Relaxed structures: amorphous Ge37As22Se30S11

A learned potential made each cell by melting and quenching, and DFT then relaxed it at 0 K.

A cell of the glass, with its volume free (22 As, 37 Ge, 11 S and 30 Se atoms), relaxed in r2SCAN+rVV10:
100
Lattice="13.8233 0 0 0 13.8233 0 0 0 13.8233" pbc="T T T"
Ge 1.681 10.847 0.13
Ge 12.401 3.099 0.195
Ge 9.086 7.911 0.418
S 3.267 9.358 0.484
Se 3.707 1.912 0.799
Se 13.422 10.004 0.966
Ge 3.863 13.466 1.528
Se 0.557 3.506 1.67
Ge 5.674 6.306 1.728
Se 6.973 8.344 1.719
Se 7.857 13.166 1.681
Se 1.649 12.744 1.756
Ge 9.358 1.328 1.861
Ge 7.049 2.666 2.07
As 12.37 6.36 2.053
Se 10.715 8.203 2.292
Ge 2.466 8.757 2.585
S 7.05 4.842 2.766
Se 3.585 6.537 2.838
As 10.994 4.523 3.012
Se 12.57 0.655 3.506
Ge 12.957 3.057 3.521
As 10.11 11.738 3.673
Se 4.951 13.288 3.709
Ge 8.525 7.798 3.767
Ge 5.293 1.961 3.883
Se 3.206 3.175 4.145
Se 4.458 9.859 4.063
As 8.239 10.247 4.448
Se 0.403 7.276 4.711
Se 1.265 11.473 4.864
As 10.707 5.729 5.101
As 11.616 10.398 5.135
As 9.358 13.532 5.239
Ge 3.568 11.859 5.328
Se 5.986 6.817 5.57
Ge 11.679 0.438 5.698
Ge 1.786 1.538 5.715
As 0.112 3.506 5.709
Ge 4.041 8.207 5.79
Se 6.123 2.323 6.149
As 10.037 3.677 6.263
Ge 4.142 4.182 6.333
Ge 12.879 6.091 6.427
As 9.635 9.665 6.422
As 1.996 6.926 6.455
Ge 12.389 12.087 6.732
As 12.126 2.494 7.056
Ge 9.108 11.944 7.131
Ge 0.753 11.155 7.19
S 4.443 9.698 7.451
Ge 4.491 1.112 7.69
Se 2.631 2.656 7.862
Ge 0.884 8.722 7.936
Ge 3.93 12.412 7.892
As 9.686 5.422 7.998
Ge 6.394 6.721 7.955
As 6.866 12.112 8.024
As 12.347 8.122 8.133
S 1.69 12.846 8.345
As 7.43 4.564 8.509
S 7.727 8.38 8.557
Se 10.935 12.007 8.776
Se 4.287 6.442 9.04
S 9.144 1.468 9.146
S 0.692 5.216 9.307
Ge 3.934 8.742 9.422
Ge 7.338 0.187 9.471
Se 5.513 1.631 9.827
Ge 12.638 6.354 9.84
Ge 11.155 0.537 9.859
As 10.914 4.537 9.933
Ge 7.331 10.27 9.851
S 1.803 8.879 9.997
Se 7.208 5.155 10.816
Se 10.224 8.175 10.977
Se 5.169 9.923 11.003
Se 13.334 11.152 11.102
Ge 9.392 5.881 11.332
Ge 1.152 4.499 11.368
Se 3.371 3.789 11.456
Se 7.617 12.855 11.621
Se 13.391 2.749 11.778
As 1.605 12.056 11.822
As 12.709 7.452 12.114
Ge 10.011 13.641 12.175
Ge 8.565 9.523 12.262
Se 1.124 6.329 12.885
Ge 12.377 11.448 13.232
Ge 0.925 0.384 13.268
S 9.357 1.674 13.306
S 5.339 5.894 13.416
Se 9.998 11.345 13.45
Ge 6.626 0.038 13.626
As 11.797 5.634 13.601
As 5.885 2.379 13.672
Ge 3.294 4.825 13.722
As 9.346 5.475 13.745
Se 4.885 12.22 13.663
S 12.507 13.612 13.747

A cell of the glass, with its volume free (22 As, 37 Ge, 11 S and 30 Se atoms), relaxed in r2SCAN+rVV10:
100
Lattice="13.8956 0 0 0 13.8956 0 0 0 13.8956" pbc="T T T"
As 4.489 1.546 0.333
Ge 1.994 1.302 0.444
Se 1.162 11.114 0.405
Se 9.409 5.116 0.681
Se 2.936 8.15 0.788
Ge 10.333 8.673 0.995
Ge 11.725 5.402 1.104
Se 11.207 10.918 1.143
As 1.402 3.625 1.357
Ge 3.827 3.47 1.747
Ge 1.814 12.963 1.679
Se 5.144 5.502 1.869
Se 12.266 7.62 1.852
Se 7.519 11.554 1.937
As 8.961 13.46 1.984
Se 11.192 2 2.072
S 8.596 8.156 2.263
Ge 4.886 0.672 2.59
As 3.925 12.379 2.811
Ge 12.383 3.893 2.933
Ge 13.092 10.483 2.875
S 13.738 13.007 2.932
S 7.69 3.093 3.143
Ge 3.762 7.493 3.126
Ge 7.241 0.888 3.189
Se 1.397 6.799 3.496
Ge 8.626 10.084 3.459
S 3.986 2.44 3.745
As 0.656 2.989 3.667
As 10.649 13.213 3.827
Ge 9.747 2.658 3.881
Ge 10.815 10.808 4.399
Se 10.854 4.627 4.62
Ge 1.336 4.995 5.032
S 1.759 10.739 5.027
Ge 0.729 12.694 5.012
Se 6.979 9.706 5.11
Ge 3.703 12.133 5.289
Se 7.392 0.365 5.505
S 5.328 5.187 5.521
As 9.724 0.798 5.579
As 2.371 0.418 5.727
S 12.805 12.542 6.308
Ge 5.358 2.862 6.538
Ge 3.285 5.265 6.51
Se 8.773 6.462 6.492
As 13.507 5.674 6.743
Ge 8.513 8.794 6.689
As 0.4 8.022 6.848
Se 4.354 9.081 6.843
As 10.625 10.044 6.796
S 12.883 2.216 6.924
Ge 6.591 6.003 7.521
Ge 2.753 7.482 7.525
Se 9.566 12.065 7.571
Se 5.87 12.285 7.618
Ge 13.478 0.237 7.735
Ge 10.707 2.667 7.686
Se 7.363 3.583 7.952
As 2.003 0.133 8.132
Se 3.487 3.617 8.178
Ge 4.123 10.903 8.411
As 1.718 11.579 8.451
As 0.393 4.599 8.916
Se 7.712 8.996 8.927
Ge 7.707 11.353 8.898
As 13.58 8.121 9.215
As 11.861 4.684 9.507
As 11.318 7.132 9.578
Se 10.36 1.202 9.694
Ge 12.242 13.712 9.776
As 3.063 7.541 9.916
Ge 6.75 4.069 10.293
Se 11.472 11.414 10.417
Se 5.201 0.7 10.481
As 0.97 6.435 10.477
S 4.824 10.448 10.482
Ge 4.804 5.806 10.615
S 8.67 5.197 10.818
Ge 13.531 10.167 10.777
As 1.509 11.712 10.966
Se 7.952 12.089 11.171
Ge 5.596 12.437 11.366
Ge 13.894 13.716 11.596
As 11.936 3.61 11.761
Se 1.574 1.537 11.958
Ge 11.789 7.398 12.002
Ge 6.133 2.342 12.148
Se 3.306 4.791 12.349
Se 5.964 7.245 12.282
Ge 9.553 3.938 12.478
Se 9.723 8.372 12.635
S 13.39 8.915 12.589
Se 8.482 1.827 12.764
As 12.993 5.444 12.942
Ge 3.099 10.293 12.878
Ge 10.653 12.353 12.978
Se 4.694 12.153 13.528
Se 12.545 13.823 13.526
Ge 4.288 6.481 13.703

A cell of the glass, with its volume free (22 As, 37 Ge, 11 S and 30 Se atoms), relaxed in r2SCAN+rVV10:
100
Lattice="13.8474 0 0 0 13.8474 0 0 0 13.8474" pbc="T T T"
Ge 9.137 6.263 0.095
Ge 1.339 5.962 0.489
Se 2.4 2.027 0.588
Se 3.79 5.743 0.803
Se 10.952 7.597 0.775
Ge 0.565 11.782 1.514
Se 12.674 3.585 1.638
S 7.674 6.163 1.748
S 2.787 11.528 1.703
Ge 3.572 3.684 1.892
Se 5.48 13.191 1.906
As 2.54 9.316 2.146
Se 11.267 13.803 2.172
Ge 0.757 2.303 2.301
Se 5.845 3.216 2.399
Ge 7.629 0.304 2.607
Ge 13.615 13.825 2.673
As 0.147 9.611 2.77
S 1.035 6.278 2.91
Ge 12.839 5.467 3.106
As 11.105 7.172 3.114
Se 5.762 8.917 3.111
Ge 9.094 5.689 3.422
Se 9.539 3.367 3.546
Se 8.337 11.808 3.654
As 2.19 3.464 3.991
Ge 10.54 12.581 4.057
Ge 8.026 8.666 4.225
Se 11.423 10.434 4.367
Se 3.214 1.321 4.5
Ge 5.405 2.276 4.543
Ge 5.433 5.789 4.567
S 6.988 0.809 4.831
S 0.201 13.083 4.833
S 12.861 2.096 5.002
Ge 13.714 10.81 4.953
S 7.812 6.4 5.145
Ge 4.998 9.885 5.082
S 4.772 12.137 5.165
Ge 11.175 3.489 5.297
S 12.404 5.352 5.37
S 10.369 13.71 5.927
Se 5.627 3.918 6.205
As 3.058 8.86 6.164
Ge 7.829 11.869 6.23
Se 6.96 9.43 6.406
Ge 12.595 0.374 6.537
Se 4.221 6.808 6.661
Se 10.538 8.159 6.925
Ge 0.932 3.658 7.057
Se 9.798 3.198 7.164
Ge 9.793 10.413 7.26
Ge 4.182 12.339 7.337
As 0.011 9.938 7.365
As 1.976 13.391 7.656
Se 0.861 5.915 8.092
As 3.636 10.077 8.233
Se 7.063 1.116 8.275
Se 3.198 2.633 8.281
As 11.921 10.994 8.5
As 1.497 11.23 8.837
As 9.319 8.575 8.961
Ge 5.755 13.14 9.08
Se 13.351 2.734 9.17
Ge 11.033 3.396 9.207
As 9.757 13.461 9.244
Se 7.499 4.609 9.404
Ge 3.83 6.735 9.417
As 6.8 10.98 9.646
As 2.198 0.92 9.706
As 11.05 5.815 9.678
As 12.178 13.124 9.68
Ge 4.121 4.138 10.066
Ge 0.432 4.859 10.142
Ge 7.39 2.368 10.327
Se 1.593 8.276 10.272
Ge 11.224 9.443 10.308
Ge 9.863 1.638 10.644
S 5.612 7.608 10.554
Ge 4.394 0.442 10.744
Ge 9.03 5.453 10.992
Ge 8.552 12.058 10.986
Ge 5.126 9.747 11.219
Ge 13.21 8.201 11.265
Se 2.178 4.244 11.575
As 12.561 5.809 11.624
As 5.332 2.505 11.665
Ge 2.59 10.071 11.794
Ge 11.831 12.515 12.046
Se 8.388 7.473 12.073
As 10.185 10.686 12.214
Se 11.252 1.017 12.547
Se 3.754 12.863 12.517
Se 7.694 13.569 12.676
As 0.232 11.689 12.881
Se 9.354 4.093 12.953
Se 6.161 9.997 13.444
As 13.433 9.326 13.471
Ge 5.855 12.354 13.596
As 1.914 8.466 13.758

A cell of the glass, with its volume free (22 As, 37 Ge, 11 S and 30 Se atoms), relaxed in r2SCAN+rVV10:
100
Lattice="13.7646 0 0 0 13.7646 0 0 0 13.7646" pbc="T T T"
Se 10.945 5.076 0.037
Se 11.773 1.44 0.348
Se 4.729 13.106 0.436
Ge 3.008 3.027 0.472
Se 1.48 4.795 1.039
S 4.339 9.356 0.967
Ge 2.355 10.198 1.108
Ge 10.131 10.69 1.105
Ge 2.562 13.551 1.136
Se 12.119 11.989 1.168
S 0.581 8.752 1.303
Ge 9.229 2.034 1.485
As 7.894 11.442 1.835
S 10.771 8.863 2.25
Se 5.128 5.924 2.412
Se 6.61 2.311 2.617
Se 2.744 1.707 2.71
As 1.6 11.875 2.664
Ge 2.778 5.687 2.784
Ge 13.08 10.496 2.791
Ge 1.33 7.641 3.15
S 10.03 0.798 3.274
Se 7.461 9.604 3.296
Se 12.951 6.631 3.526
Ge 4.848 1.141 3.735
Ge 8.859 12.733 3.704
S 12.898 3.131 3.948
S 5.142 12.679 3.871
As 8.569 6.312 4.236
Ge 9.694 9.277 4.251
As 9.627 4.084 4.475
Ge 6.258 5.413 4.512
S 13.512 13.322 4.722
Ge 7.348 3.078 4.864
As 2.245 9.136 4.908
As 10.575 11.523 4.892
Ge 2.22 13.359 4.906
As 2.459 4.742 5.028
Ge 13.758 4.976 5.016
Ge 6.913 12.949 5.26
Ge 13.027 1.581 5.55
Se 4.444 1.972 5.889
Ge 3.09 6.979 5.904
As 0 9.36 5.896
Se 5.442 6.946 6.198
Ge 10.825 8.002 6.194
Se 7.003 10.62 6.454
Ge 6.685 1.293 6.607
As 8.767 6.635 6.689
Se 11.133 1.268 6.947
Se 1.106 2.268 6.856
As 9.978 4.495 6.938
Ge 13.557 11.834 6.921
Ge 9.379 11.197 6.966
Ge 12.428 5.111 7.146
Se 2.273 12.152 7.053
S 10.529 9.624 7.955
Ge 0.501 8.419 8.102
Se 2.402 6.792 8.228
Se 8.971 13.114 8.388
As 0.055 3.614 8.6
Se 7.754 2.945 8.695
Se 12.529 6.923 8.788
As 5.237 13.747 8.831
Ge 2.087 0.433 8.91
Ge 6.522 10.404 8.88
Ge 12.328 1.7 9.01
Se 4.187 10.089 9.084
Se 3.993 3.724 9.204
S 0.886 10 9.597
As 6.31 6.595 9.742
Ge 5.742 2.197 9.753
Ge 4.147 7.822 9.79
As 7.883 8.513 9.757
As 7.18 12.572 9.922
Se 13.504 13.613 9.85
S 9.874 5.638 10.188
Ge 8.718 3.788 10.678
Se 3.721 13.311 10.729
As 10.615 2.138 10.85
Ge 2.024 2.14 11.13
S 10.798 12.067 11.424
Se 2.904 7.434 11.709
Ge 0.915 8.955 11.714
As 3.846 3.828 11.795
Se 0.237 4.066 11.773
Se 11.477 8.535 11.831
As 7.567 9.466 12.046
As 5.688 2.237 12.215
As 6.194 6.1 12.25
Ge 10.062 6.645 12.213
Ge 10.345 0.233 12.493
Ge 9.904 10.229 12.485
Ge 11.965 3.3 12.56
As 7.418 3.985 12.73
Se 1.93 11.174 12.709
Ge 4.53 10.944 12.838
As 7.997 7.413 13.324
Se 1.297 1.303 13.489
Se 8.323 0.22 13.632

A cell of the glass, with its volume free (22 As, 37 Ge, 11 S and 30 Se atoms), relaxed in r2SCAN+rVV10:
100
Lattice="13.8432 0 0 0 13.8432 0 0 0 13.8432" pbc="T T T"
Ge 9.393 13.199 0.017
Se 4.739 5.359 0.227
Se 7.168 0.204 0.61
Ge 11.742 4.065 1.004
Se 11.982 10.094 1.049
Ge 13.188 0.451 1.37
Se 11.761 6.462 1.391
Se 9.499 3.134 1.537
Se 8.187 7.285 1.455
Ge 0.386 10.455 1.673
Se 3.615 1.871 1.871
As 10.957 13.261 2.029
Se 0.992 12.717 2.17
Ge 4.253 4.116 2.255
Se 0.073 2.51 2.558
As 6.614 10.612 2.687
Ge 10.069 7.05 2.983
As 8.958 11.363 2.979
Ge 10.29 1.557 3.138
S 6.307 3.984 3.053
Se 4.511 7.509 3.089
Ge 6.774 8.21 3.081
Ge 10.721 9.55 3.091
Ge 5.939 1.528 3.347
Se 1.384 9.268 3.476
Se 2.633 4.747 3.871
Ge 2.228 2.123 4.058
Se 4.13 12.889 4.27
Ge 12.243 2.565 4.388
Ge 9.655 5.016 4.553
As 8.457 1.215 4.732
S 11.983 4.714 4.755
Ge 5.545 11.101 4.845
S 11.992 12.831 4.766
Ge 11.875 10.565 4.998
Ge 0.416 13.715 5.036
Ge 8.927 12.644 5.158
Se 7.329 7.749 5.349
Ge 4.952 4.558 5.418
Ge 4.853 7.616 5.537
Ge 0.383 10.118 5.471
Se 5.041 2.083 5.616
S 4.292 9.792 6.103
Se 13.39 1.824 6.323
S 7.17 11.842 6.318
Ge 3.363 0.197 6.42
S 13.644 6.831 6.66
Se 10.469 9.671 6.736
As 1.308 12.031 6.694
As 9.802 1.696 6.806
As 7.503 4.252 6.879
As 9.364 5.9 6.971
As 1.136 8.568 7.209
As 10.399 13.097 7.162
Ge 3.595 6.983 7.813
Ge 8.282 10.243 7.845
S 4.903 12.979 7.846
Se 3.79 4.435 7.859
As 11.12 4.506 8.019
As 7.699 2.118 8.086
As 13.266 11.665 8.242
As 6.029 7.516 8.523
Ge 5.991 5.12 8.581
Ge 12.627 6.358 8.587
Se 8.87 12.467 9.037
As 0.235 9.561 9.337
Se 12.586 1.404 9.536
Se 2.127 0.868 9.614
As 11.854 8.495 9.632
Ge 3.945 13.228 9.771
S 0.396 5.414 9.894
Ge 0.194 13.327 9.896
Ge 9.968 4.625 10.183
As 8.344 2.79 10.421
Se 8.872 6.75 10.365
Se 3.27 11.019 10.526
Ge 10.753 12.073 10.826
As 6.397 4.199 10.854
Ge 5.578 7.795 10.898
Ge 5.916 10.345 10.87
Se 5.825 0.173 11.049
Se 3.221 7.256 11.166
S 2.943 3.359 11.628
Ge 12.265 1.895 11.837
Ge 13.23 5.753 11.84
Se 10.232 0.536 11.873
Se 12.221 7.891 11.933
As 7.229 6.187 12.027
As 11.373 4.172 12.256
As 13.817 12.606 12.261
Ge 2.874 5.362 12.539
Se 9.27 11.18 12.618
Ge 4.974 2.862 12.657
Ge 2.249 11.665 12.664
As 0.385 1.052 13.066
S 5.832 10.608 13.138
Ge 5.62 12.81 13.115
Se 0.859 5.647 13.736
Se 1.777 9.601 13.724
S 3.496 13.198 13.749

A cell of the glass, with its volume free (22 As, 37 Ge, 11 S and 30 Se atoms), relaxed in r2SCAN+rVV10:
100
Lattice="13.8149 0 0 0 13.8149 0 0 0 13.8149" pbc="T T T"
S 4.33 8.144 0.038
Se 10.701 5.522 0.06
Ge 3.666 1.532 0.276
Ge 8.093 12.42 0.405
S 8.512 2.442 0.536
Ge 6.192 9.043 0.707
As 0.065 3.434 1.141
Se 9.761 11.037 1.281
S 0.044 1.25 1.542
Ge 13.404 10.232 1.5
Se 5.527 4.445 1.63
Ge 11.584 4.221 1.83
S 6.974 13.459 2.058
As 1.418 8.806 2.227
Ge 9.696 2.676 2.42
As 1.626 4.933 2.452
As 2.787 10.819 2.619
Se 3.696 1.342 2.679
Ge 7.361 5.556 2.853
Ge 3.75 3.681 3.045
Se 6.622 9.603 2.969
Se 10.481 0.529 3.148
S 12.018 5.597 3.532
As 12.167 10.469 3.623
S 3.846 7.229 3.758
Ge 8.379 13.458 3.817
Ge 4.395 9.395 3.86
Se 8.357 3.553 4.099
As 13.319 12.602 4.205
Ge 0.078 4.581 4.377
As 0.282 9.14 4.529
As 13.226 2.21 4.58
Ge 5.584 6.038 4.662
As 1.553 11.291 4.766
Se 8.709 11.389 5.022
Se 1.527 1.255 5.261
Se 4.236 4.131 5.315
Se 7.184 0.803 5.519
Ge 3.739 12.315 6.094
Se 4.362 9.865 6.176
Se 9.8 6.936 6.469
As 10.879 0.441 6.625
As 12.641 12.51 6.63
As 11.957 2.634 6.66
Ge 0.093 5.386 6.726
Se 1.699 7.183 6.693
Ge 7.649 12.644 6.748
As 8.111 5.207 6.827
As 6.356 7.01 6.869
Ge 0.587 0.283 7.25
Ge 0.524 9.31 7.693
As 1.525 3.682 7.842
Se 5.222 1.897 7.893
Ge 11.838 6.416 7.878
S 5.823 12.05 7.923
Ge 8.522 8.721 7.963
Se 2.385 12.839 8.282
As 13.473 2.194 8.539
As 5.034 5.89 8.61
S 8.949 12.445 8.593
S 8.828 2.204 8.696
Ge 2.806 6.964 8.869
Ge 10.469 0.392 9.141
Se 10.806 9.748 9.097
Ge 8.707 4.835 9.265
Ge 3.338 1.223 9.417
Ge 6.909 1.41 9.439
As 12.676 8.221 9.352
As 2.403 9.279 9.442
Se 11.072 4.78 9.454
S 8.299 7.205 9.801
As 2.162 4.822 9.927
Se 5.684 9.481 9.892
Ge 6.729 12.798 9.923
Ge 6.03 7.192 10.498
Ge 7.393 10.631 11.102
Se 4.481 13.448 11.103
Se 6.113 2.835 11.309
As 0.155 5.478 11.276
Ge 9.519 9.106 11.344
Ge 0.745 9.098 11.367
As 7.764 4.566 11.623
Se 0.762 1.323 11.687
Se 11.439 2.324 11.926
Se 12.41 12.403 12.213
Se 8.949 13.468 12.275
S 1.951 10.772 12.507
Ge 0.927 3.521 12.591
Se 1.465 6.971 12.597
Ge 9.703 3.595 12.839
Ge 5.818 0.784 12.947
Ge 10.82 10.621 12.921
Ge 5.73 6.367 12.993
Se 6.2 11.199 13.265
Se 3.172 3.795 13.36
Ge 11.021 0.418 13.537
Se 7.848 7.691 13.581
Ge 0.472 11.911 13.694
Ge 1.477 0.382 13.779
Se 12.257 8.871 13.767
